Crystal record: Cu3CTe (Pmmm)

This crystal was derived from Cu3CSe (Pmmm; itself a randomly generated crystal) by replacing Se by Te.

Method
The geometry is from PBE (GPAW, 550 eV cutoff) under symmetry constraints. Values from the machine-learned potential PET-OMAD-S and LDA (VASP) follow a separate relaxation.

Computing times, on virtual CPUs of a shared server
Method | k-points | One run
PBE (GPAW) | 13×10×6 | 2.6 min on 4 CPUs
LDA (VASP) | 13×10×6 | not given
r2SCAN+rVV10 (VASP) | 13×10×6 | not given
PET-OMAD-S | n/a | under 1 s on 1 CPU
One run is the wall time to compute the 5-atom cell from scratch, at fixed geometry with those k-points, plus any analysis of its bands, orbitals and charges, which differs between methods.

A machine-learned potential finds that this structure, once disturbed, distorts and gains at least 10 meV per atom. The density of states is a broadened average over interpolated bands, and can be 20% or more from the value at the Fermi level itself. The formation energy's elemental references include diamond-cubic C.

Properties
Property | PBE | PET-OMAD-S | LDA
Formation energy (eV/atom) | 0.530 | 0.523 | 0.548
Volume per atom (Å³) | 15.68 | 14.83 | 14.47
Bulk modulus (GPa) | n/a | 101 | n/a
Density of states at E_F (states/eV per atom) | 0.68 | n/a | 0.59
Highest phonon at Γ (cm⁻¹) | n/a | 721 | n/a

It has no band gap in PBE.

Stability
At 0 K, local-orbital PBE in the program SIESTA finds no imaginary vibration at the zone centre, though PET-OMAD-S finds it unstable, with imaginary vibration in a supercell of 80 atoms (down to 83i cm⁻¹). In PBE it is unstable against its elements.

Structure
The crystal is orthorhombic (Pmmm). Its primitive cell in POSCAR format:
Cu3CTe
1.0
3.1 0 0
0 3.8592 0
0 0 6.5523
C Cu Te
1 3 1
Direct
0 0 0.5
0 0.5 0.5
0.5 0 0.304
0.5 0 0.696
0.5 0.5 0